Relaxed surfaces of Ba3CuZn3 (C2/m)

Miller indices refer to the conventional cell with roughly a = 12.2 Å, b = 4.5 Å, c = 16.9 Å, beta = 109.4°. A slab's termination, or an adsorbate's site, needn't be the most stable one. Unless it was free, the lattice is the bulk crystal's, which may come from another functional.

A (20-1) slab with H added as an adsorbate (Ba24Cu8HZn24), relaxed in r2SCAN with the first 34 atoms held:
57
Lattice="9.0258 0 0 2.2565 15.6637 0 0 0 26.1917" pbc="T T F"
Ba 2.256 9.748 6.791
Ba 6.769 9.748 6.791
Ba 2.256 15.04 6.812
Ba 6.769 15.04 6.812
Ba 4.513 4.545 7.03
Ba 9.026 4.545 7.03
Zn 4.513 12.318 7.924
Zn 9.026 12.318 7.924
Zn 2.256 1.845 7.997
Zn 6.769 1.845 7.997
Zn 4.513 7.657 8.392
Zn 9.026 7.657 8.392
Cu 2.256 6.47 8.655
Cu 6.769 6.47 8.655
Cu 4.513 10.003 9.125
Cu 9.026 10.003 9.125
Zn 4.513 14.647 9.239
Zn 9.026 14.647 9.239
Zn 2.256 4.001 9.457
Zn 6.769 4.001 9.457
Zn 2.256 8.704 9.82
Zn 6.769 8.704 9.82
Ba 2.256 12.222 10.322
Ba 6.769 12.222 10.322
Ba 4.513 1.295 10.403
Ba 9.026 1.295 10.403
Ba 4.513 6.05 11.168
Ba 9.026 6.05 11.168
Ba 4.513 9.57 12.524
Ba 9.026 9.57 12.524
Ba 4.513 14.325 13.289
Ba 9.026 14.325 13.289
Ba 2.256 3.398 13.37
Ba 6.769 3.398 13.37
Zn 2.263 6.942 13.861
Zn 6.769 6.946 13.866
Zn 2.211 11.65 14.176
Zn 6.861 11.646 14.163
Zn 4.521 0.982 14.493
Zn 9.008 0.973 14.496
Cu 4.517 5.68 14.569
Cu 9.033 5.659 14.567
Cu 2.272 9.195 15.042
Cu 6.79 9.203 15.039
Zn 9.041 8.014 15.336
Zn 4.535 8.042 15.351
Zn 2.246 13.887 15.698
Zn 6.699 13.914 15.682
Zn 4.515 3.333 15.753
Zn 9.023 3.332 15.755
H 4.873 13.888 15.872
Ba 9.045 11.193 16.647
Ba 4.547 11.316 16.563
Ba 2.252 0.573 16.93
Ba 6.762 0.629 16.932
Ba 2.271 5.922 16.891
Ba 6.783 5.919 16.893
